Relaxed structures: amorphous W58B27Fe15

A learned potential made each cell by melting and quenching, and DFT then relaxed it at 0 K.

A cell of the glass, with its volume free (B26Fe15W57), relaxed in r2SCAN:
98
Lattice="10.7486 0 0 0 10.7486 0 0 0 10.7486" pbc="T T T"
Fe 3.927 2.909 0.025
W 3.349 0.436 0.255
Fe 3.313 6.995 0.289
W 4.774 9.072 0.307
B 1.043 0.196 0.428
W 4.996 5.106 0.351
B 7.503 2.12 0.639
Fe 2.154 4.552 0.602
W 8.971 6.926 0.581
W 10.104 9.331 0.723
W 9.89 1.74 0.772
W 7.934 4.343 0.869
Fe 7.481 0.246 1.385
B 5.424 0.187 1.453
W 0.823 6.605 1.545
B 5.115 7.205 1.763
W 2.047 9.116 1.813
W 5.517 2.394 1.883
B 3.641 3.952 1.863
W 1.935 1.984 2.112
B 0.353 0.081 2.178
W 10.531 3.997 2.3
W 7.166 6.532 2.356
B 8.616 8.38 2.366
B 1.917 4.322 2.637
W 3.258 6.208 2.631
B 4.103 8.42 2.717
W 6.369 9.049 2.662
W 8.224 2.334 2.901
Fe 5.524 4.834 2.855
W 3.757 10.729 2.97
B 10.598 1.674 3.075
B 7.725 4.456 3.27
W 9.088 10.581 3.278
W 9.449 6.124 3.434
W 10.729 8.515 3.454
W 6.149 0.589 3.882
W 3.603 3.755 4.036
W 1.174 0.054 4.304
B 2.836 1.604 4.398
W 1.118 5.65 4.422
W 5.307 7.109 4.425
B 4.735 9.282 4.384
W 2.612 8.247 4.51
W 8.17 8.082 4.645
B 9.998 1.44 4.725
W 6.234 3.256 4.734
B 4.519 1.795 4.786
W 1.071 2.913 4.778
B 3.371 5.937 4.85
Fe 7.168 5.603 4.917
W 9.285 3.881 5.016
W 7.91 1.364 5.559
B 2.571 4.585 5.802
Fe 0.151 7.783 5.789
W 3.692 10.709 5.84
W 6.5 9.609 5.871
W 9.787 10.121 6.064
Fe 3.563 2.811 6.361
W 9.15 6.252 6.437
W 4.78 5.223 6.538
Fe 4.382 8.338 6.493
W 2.387 6.614 6.737
B 8.319 8.623 6.857
W 1.505 1.062 6.97
W 9.837 2.007 7.03
W 5.757 1.403 7.071
W 7.218 4.184 7.146
W 6.701 7.077 7.223
W 1.635 9.166 7.249
W 1.267 3.827 7.452
Fe 9.678 4.305 7.781
W 7.883 10.734 8.085
W 0.412 6.394 8.255
W 3.537 1.792 8.542
Fe 3.796 10.042 8.511
Fe 5.991 9.191 8.584
Fe 5.384 3.417 8.719
B 5.602 5.506 8.666
W 4.125 7.322 8.735
W 9.478 8.359 8.706
W 3.139 4.765 9.004
Fe 8.377 5.753 9.04
B 1.928 0.195 9.098
W 10.386 0.272 9.139
B 10.347 2.701 9.12
W 8.136 2.661 9.232
B 6.792 4.604 9.652
W 5.914 0.91 9.991
W 1.706 8.808 9.952
W 1.483 2.317 10.087
B 1.541 6.262 10.163
W 6.542 7.065 10.187
B 8.287 0.628 10.281
W 10.515 4.586 10.287
B 0.078 7.273 10.276
Fe 7.667 9.377 10.39
B 6.211 3.132 10.585

A cell of the glass, with its volume free (B28Fe15W59), relaxed in r2SCAN:
102
Lattice="10.9013 0 0 0 10.9013 0 0 0 10.9013" pbc="T T T"
W 2.538 6.295 0.031
W 6.877 6.783 0.009
W 2.816 2.078 0.258
W 7.312 1.297 0.355
Fe 7.082 4.025 0.485
W 1.948 10.296 0.533
W 4.833 5.164 0.889
W 4.662 8.313 0.915
W 9.045 7.912 1.133
B 0.331 0.706 1.24
B 9.539 1.223 1.208
B 2.202 8.193 1.257
Fe 0.115 2.722 1.512
B 3.704 0.289 1.591
W 9.073 5.111 1.554
W 5.141 2.301 1.674
B 6.901 8.634 1.651
Fe 5.736 10.562 1.688
W 2.43 4.189 1.894
W 0.634 6.53 1.895
W 8.328 10.446 2.157
W 0.103 9.425 2.287
Fe 3.357 6.772 2.461
W 8.275 2.606 2.638
W 6.418 6.705 2.77
W 2.047 1.372 2.898
Fe 6.446 4.24 2.884
B 8.054 8.32 3.098
W 2.983 9.392 3.111
B 3.818 2.736 3.389
Fe 4.482 0.616 3.468
W 10.29 0.986 3.452
W 0.037 4.133 3.502
W 9.758 6.94 3.797
W 6.291 9.55 3.794
B 0.73 8.22 3.946
B 2.25 3.425 3.962
W 4.211 4.847 4.003
B 8.099 0.807 4.152
Fe 1.817 6.594 4.389
W 6.154 2.235 4.478
W 4.571 7.707 4.509
W 8.104 5.037 4.599
B 2.979 0.126 4.713
B 7.631 7.411 4.666
W 9.007 9.465 4.782
W 1.04 10.223 4.929
B 6.023 4.374 5.138
W 9.002 2.651 5.339
W 3.373 2.157 5.447
W 0.753 2.407 5.471
Fe 2.181 4.632 5.639
B 3.543 6.174 5.846
W 4.887 10.676 5.807
Fe 7.331 0.425 6.011
W 10.59 5.129 6.018
Fe 6.691 8.629 6.061
W 0.117 8.096 6.205
W 5.988 6.267 6.288
W 10.071 0.468 6.36
W 2.877 8.421 6.467
B 2.689 10.87 6.466
B 1.611 6.418 6.564
B 5.332 1.896 6.668
W 8.672 7.078 6.777
W 7.038 3.365 6.911
W 4.467 4.036 6.986
B 6.23 9.87 7.362
B 8.416 1.421 7.637
B 0.818 1.543 7.574
W 1.648 3.689 7.764
W 8.531 9.745 7.824
Fe 4.018 10.068 8.022
W 3.294 1.589 8.108
W 10.006 3.086 8.055
W 3.403 6.282 8.129
W 1.043 10.201 8.092
W 6.247 0.761 8.407
W 0.076 6.237 8.431
B 10.43 8.435 8.352
B 7.37 6.612 8.538
B 9.906 0.722 8.599
W 5.772 8.196 8.7
W 5.826 5.139 8.999
Fe 7.693 2.814 9.17
B 1.841 5.266 9.188
B 8.253 0.544 9.36
B 2.614 0.099 9.53
W 8.713 5.083 9.451
Fe 8.848 7.744 9.455
W 3.057 8.532 9.588
Fe 3.319 4.059 9.72
W 0.74 1.588 9.804
W 5.271 2.733 9.908
B 4.614 6.782 10.094
W 4.655 0.033 10.41
W 0.453 8.216 10.472
W 7.178 9.603 10.524
W 9.906 10.419 10.531
W 0.475 4.344 10.59
Fe 9.301 2.88 10.825
B 10.192 6.298 10.81

A cell of the glass, with its volume free (B26Fe15W57), relaxed in r2SCAN:
98
Lattice="10.7624 0 0 0 10.7624 0 0 0 10.7624" pbc="T T T"
W 4.614 0.528 0.114
B 6.503 1.849 0.067
B 3.653 2.664 0.066
W 7.109 9.259 0.059
W 9.664 7.594 0.223
W 1.58 7.408 0.523
W 3.128 4.742 0.841
W 7.154 6.5 0.934
W 0.297 10.631 0.925
W 0.233 2.794 1.023
W 4.72 8.623 1.065
B 4.828 6.377 1.205
Fe 2.56 1.201 1.359
W 7.748 3.255 1.419
Fe 9.492 5.227 1.417
Fe 8.89 9.72 1.799
W 6.714 0.466 1.936
Fe 1.071 5.266 2.047
B 0.089 8.635 1.981
W 2.32 9.402 2.148
B 4.462 10.666 2.344
W 4.433 2.344 2.497
B 1.852 3.305 2.558
W 5.484 4.835 2.601
W 9.242 1.162 2.769
Fe 1.079 1.361 2.979
W 3.43 6.712 2.999
W 9.058 7.558 2.983
B 3.192 4.344 3.116
W 6.209 7.805 3.147
B 4.264 9.087 3.299
B 10.267 5.676 3.369
W 10.166 3.486 3.607
W 7.933 5.273 3.616
W 0.857 7.412 3.688
W 6.841 2.766 3.9
W 3.121 0.373 4.082
W 0.123 10.083 4.233
B 4.459 3.803 4.321
W 8.038 9.634 4.288
W 5.754 0.191 4.421
Fe 2.653 8.758 4.524
W 1.537 5.106 4.615
B 0.086 1.544 4.707
B 4.591 7.893 4.715
W 2.272 2.733 4.759
B 4.69 2.191 4.915
W 5.538 5.764 5.032
B 9.846 8.135 5.053
B 8.485 3.751 5.242
W 8.703 1.312 5.343
B 6.099 8.712 5.274
W 9.867 5.879 5.649
Fe 7.767 7.416 5.827
B 2.11 10.247 5.846
B 7.574 5.212 5.937
W 3.075 6.714 5.921
W 10.6 3.26 6.245
Fe 3.67 1.266 6.447
W 1.005 8.353 6.435
W 4.143 9.451 6.37
W 3.984 4.029 6.507
W 6.357 2.076 6.699
W 0.593 0.692 6.795
W 9.401 9.419 6.835
W 6.912 9.974 6.955
W 5.349 7.316 7.173
Fe 8.347 3.783 7.258
B 8.376 5.937 7.453
B 5.097 0.328 7.623
Fe 2.105 2.672 7.589
W 1.438 5.297 7.555
W 8.872 1.211 7.897
W 6.087 4.766 7.946
B 9.951 5.011 7.884
B 3.639 5.892 8.029
Fe 2.749 10.694 8.178
W 10.264 7.176 8.426
W 2.617 7.945 8.568
W 7.556 7.75 8.665
W 4.696 2.246 8.791
W 10.463 3.016 8.902
B 8.427 10.027 8.984
Fe 6.616 0.542 9.145
W 4.916 9.276 9.059
W 0.228 9.819 9.061
Fe 3.308 4.144 9.159
Fe 7.439 2.874 9.314
B 2.618 6.023 9.649
W 8.307 5.266 9.666
W 1.815 1.59 9.81
W 4.947 6.599 9.807
W 0.453 5.199 10.16
Fe 2.546 9.808 10.386
B 9.287 9.691 10.504
W 8.864 1.105 10.638
B 9.283 3.563 10.651
W 5.584 4.128 10.725

A cell of the glass, with its volume free (B28Fe15W59), relaxed in r2SCAN:
102
Lattice="10.9154 0 0 0 10.9154 0 0 0 10.9154" pbc="T T T"
B 8.927 2.152 0.198
B 10.511 7.854 0.224
W 6.829 10.051 0.175
W 2.75 1.019 0.686
Fe 9.978 3.925 0.729
W 4.27 9.507 0.675
W 5.399 1.365 0.767
B 7.476 2.975 0.758
W 3.543 6.672 0.818
Fe 6.156 7.523 0.952
W 10.767 1.474 1.213
B 5.502 5.444 1.153
W 0.898 5.641 1.155
W 7.76 5.297 1.281
W 1.486 8.287 1.642
W 9.838 9.73 1.649
W 3.676 4.139 1.741
W 7.967 1.038 1.909
B 1.046 10.604 1.905
W 9.555 7.164 2.153
B 9.952 4.967 2.478
Fe 4.131 8.101 2.573
B 1.622 1.165 2.711
W 6.393 3.38 2.661
W 1.077 3.419 2.817
W 6.049 9.877 2.909
B 5.909 1.173 3.008
W 2.943 10.271 3.062
W 3.855 1.957 3.173
W 5.483 6.063 3.304
W 2.568 6.038 3.422
W 9.26 3.083 3.608
W 10.529 0.568 3.777
B 2.375 8.257 3.768
W 8.065 5.649 3.889
Fe 0.067 8.508 3.926
Fe 8.414 9.805 3.881
B 4.75 3.962 4.046
B 2.999 3.784 4.169
B 6.804 8.132 4.269
Fe 7.386 1.368 4.387
W 10.734 5.822 4.402
Fe 1.929 1.654 4.76
W 4.472 8.338 4.86
W 4.764 0.254 4.962
Fe 8.796 7.801 5.035
W 6.712 3.92 5.392
W 1.848 9.775 5.399
Fe 2.076 7.216 5.548
W 1.45 4.159 5.641
B 9.097 4.304 5.61
W 4.033 5.452 5.632
B 8.222 0.281 5.844
B 0.438 0.635 5.901
W 4.161 2.707 6.036
W 6.517 6.72 6.03
B 8.94 6.002 6.075
W 9.48 2.145 6.171
W 9.925 9.874 6.176
W 6.795 9.537 6.259
B 0.83 2.149 6.491
W 10.812 7.452 6.689
B 3.875 9.837 6.696
W 6.644 1.616 6.866
W 2.557 0.759 7.082
Fe 4.264 7.832 7.196
B 4.802 0.416 7.262
W 10.514 4.997 7.492
B 3.487 4.135 7.581
W 2.277 6.027 7.658
W 8.323 7.404 7.818
Fe 8.529 0.232 7.92
W 7.965 4.294 7.886
W 1.942 8.898 7.911
W 5.245 5.44 8.05
W 0.169 0.588 8.199
W 1.659 3.147 8.225
B 6.048 3.308 8.2
Fe 6.243 10.72 8.696
W 4.288 2.116 8.863
W 10.153 8.874 8.954
B 7.934 9.418 9.022
W 6.073 8.138 9.104
W 3.78 10.342 9.169
W 9.991 2.839 9.296
B 2.098 1.045 9.371
Fe 3.777 7.39 9.359
B 0.747 4.814 9.503
W 7.265 1.882 9.63
W 3.173 4.833 9.845
Fe 7.228 6.065 9.774
W 1.22 7.092 9.829
W 9.649 5.906 9.994
W 9.216 0.055 10.297
B 8.185 4.046 10.291
B 5.228 6.193 10.279
B 2.641 8.61 10.426
W 5.812 3.951 10.481
W 1.062 10.121 10.504
Fe 8.366 8.068 10.775
B 3.849 2.914 10.879
W 1.483 3.118 10.897

A cell of the glass, with its volume free (B26Fe15W57), relaxed in r2SCAN:
98
Lattice="10.7706 0 0 0 10.7706 0 0 0 10.7706" pbc="T T T"
W 5.717 4.82 0.486
B 0.446 0.748 0.617
W 2.429 8.133 0.608
Fe 1.698 4.366 0.775
W 6.345 7.443 0.886
W 5.422 2.156 1.017
B 8.352 8.493 1.103
W 6.378 10.257 1.227
W 9.219 10.532 1.154
W 3.752 10.629 1.158
B 3.682 4.038 1.316
W 10.009 5.143 1.271
W 9.985 2.467 1.397
B 7.628 1.622 1.537
B 4.645 8.62 1.483
Fe 1.154 9.869 1.522
B 1.283 6.299 1.726
Fe 10.442 7.866 1.711
W 2.178 2.035 1.858
W 3.82 6.367 2.017
W 7.614 3.813 2.348
B 0.211 0.666 2.406
B 0.633 3.604 2.43
B 6.213 5.769 2.443
W 8.309 6.685 2.569
B 3.486 8.797 2.734
B 4.107 1.217 2.813
B 10.736 6.228 3.165
W 4.867 4.22 3.299
W 2.107 4.715 3.43
W 7.663 9.41 3.353
W 8.885 1.267 3.515
W 1.691 7.697 3.479
W 6.159 1.885 3.584
W 10.486 9.704 3.742
W 2.293 10.528 3.715
W 5.422 7.524 3.814
W 9.902 4.229 4.012
W 4.999 10.211 3.954
W 0.683 1.989 4.132
W 7.229 5.274 4.498
B 7.402 7.586 4.625
W 3.475 2.12 4.684
W 9.55 7.47 4.876
B 7.086 0.328 4.977
B 3.56 4.182 5.204
Fe 0.716 6.093 5.257
W 3.593 6.328 5.394
W 7.833 2.555 5.496
B 0.393 0.028 5.607
B 3.479 10.513 5.595
Fe 8.993 10.566 5.653
W 1.377 3.832 5.935
W 1.728 8.769 5.922
Fe 6.827 9.286 5.938
W 5.681 4.01 6.106
B 10.323 9.157 6.117
W 5.267 1.018 6.325
Fe 2.033 1.043 6.403
W 4.494 8.648 6.408
W 9.24 4.998 6.486
W 10.128 2.156 6.632
W 6.827 6.705 6.636
W 3.601 3.636 7.543
W 1.922 5.852 7.544
W 10.636 7.342 7.595
W 7.894 0.702 7.684
Fe 3.246 10.296 7.734
Fe 4.509 6.515 7.816
W 8.508 8.784 7.753
W 0.171 10.379 7.876
Fe 7.934 3.184 7.985
B 8.6 6.535 7.999
B 6.092 8.37 8.015
B 3.517 1.443 8.294
Fe 5.787 10.401 8.325
W 1.305 2.456 8.387
Fe 5.887 4.645 8.657
B 7.909 5.147 8.685
W 2.28 8.232 8.681
W 10.257 4.486 8.824
W 5.706 2.182 8.897
Fe 6.554 6.822 9.266
B 9.021 10.422 9.337
B 1.863 4.413 9.377
W 9.874 1.702 9.542
B 4.279 0.447 9.663
W 4.626 8.83 9.814
W 1.997 0.086 9.917
W 3.567 5.716 9.995
Fe 7.477 9.205 9.987
W 10.517 8.962 10.138
W 3.334 2.713 10.204
W 0.83 6.362 10.193
Fe 7.52 0.994 10.274
W 8.866 6.714 10.262
W 7.981 3.548 10.475
B 1.104 2.154 10.619

A cell of the glass, with its volume free (B28Fe15W59), relaxed in r2SCAN:
102
Lattice="10.8893 0 0 0 10.8893 0 0 0 10.8893" pbc="T T T"
W 10.564 4.255 0.07
W 0.947 9.82 0.239
W 3.261 0.46 0.369
Fe 5.631 1.257 0.446
B 1.868 4.157 0.521
W 3.792 3.143 0.572
W 6.018 6.579 0.639
W 10.694 7.187 0.628
B 7.999 7.723 0.621
W 6.835 9.796 0.59
B 10.239 2.104 0.824
W 3.388 5.868 0.811
B 8.393 4.033 1.053
Fe 7.876 1.925 1.355
B 4.992 8.298 1.43
W 9.413 9.038 1.83
W 2.34 8.026 1.887
W 1.431 2.448 1.95
B 5.822 2.619 2.082
W 8.79 6.08 2.159
Fe 5.151 4.607 2.292
W 0.932 5.333 2.337
Fe 4.324 9.829 2.335
B 8.232 10.858 2.259
W 10.384 0.565 2.512
Fe 3.922 1.522 2.496
B 0.643 9.46 2.584
Fe 2.074 10.793 2.553
W 9.862 3.351 2.746
W 6.956 8.249 2.737
W 6.166 0.324 2.992
B 6.487 6.005 2.967
W 4.544 7.065 3.185
W 7.354 4.037 3.331
W 3.029 3.996 3.377
Fe 0.256 7.643 3.363
B 9.092 7.716 3.755
W 8.063 1.622 4.125
B 4.245 0.17 4.242
W 9.94 5.537 4.442
W 2.864 9.139 4.435
W 5.015 2.457 4.52
W 8.363 9.767 4.486
W 2.238 1.299 4.583
W 2.261 6.343 4.611
W 0.246 10.012 4.838
Fe 10.327 1.479 4.935
W 0.78 3.576 4.904
W 5.504 9.168 4.941
W 4.995 5.158 5.02
W 7.393 6.797 4.955
B 9.218 3.409 5.054
B 4.193 7.309 5.371
W 10.044 7.655 5.931
B 1.372 8.239 5.878
W 7.064 3.828 6.016
B 8.936 0.206 6.118
W 6.538 0.697 6.127
B 1.987 10.068 6.347
W 2.969 3.531 6.414
W 3.879 0.511 6.61
B 5.162 2.499 6.744
Fe 9.55 4.806 6.706
B 3.619 5.944 6.714
W 1.303 6.118 6.925
W 5.757 7.062 7.037
W 0.825 1.015 7.066
W 8.953 2.205 7.055
W 7.613 9.204 7.121
B 5.399 9.572 7.056
W 3.378 8.419 7.193
W 8.177 6.533 7.761
W 5.024 4.386 7.941
W 0.637 9.046 7.888
W 0.356 3.545 8.006
B 9.518 8.257 7.992
B 2.333 2.222 8.149
Fe 9.49 10.476 8.074
Fe 7.51 4.217 8.44
W 6.553 2.028 8.48
B 10.218 1.461 8.773
B 9.432 4.487 8.849
W 2.537 10.627 8.848
W 10.63 6.408 8.888
W 5.512 10.563 8.973
Fe 4.081 2.154 9.105
B 0.293 0.046 9.192
W 2.413 4.508 9.242
B 6.407 5.842 9.192
W 4.31 6.539 9.215
B 7.747 10.2 9.279
Fe 6.65 8.055 9.465
W 1.935 7.63 9.729
Fe 8.777 2.628 9.904
Fe 9.051 8.569 9.919
W 1.195 1.931 10.094
B 7.305 0.761 10.22
W 8.367 5.769 10.384
W 4.104 8.882 10.497
W 9.412 0.229 10.694
W 6.257 3.984 10.792
B 1.289 5.726 10.823
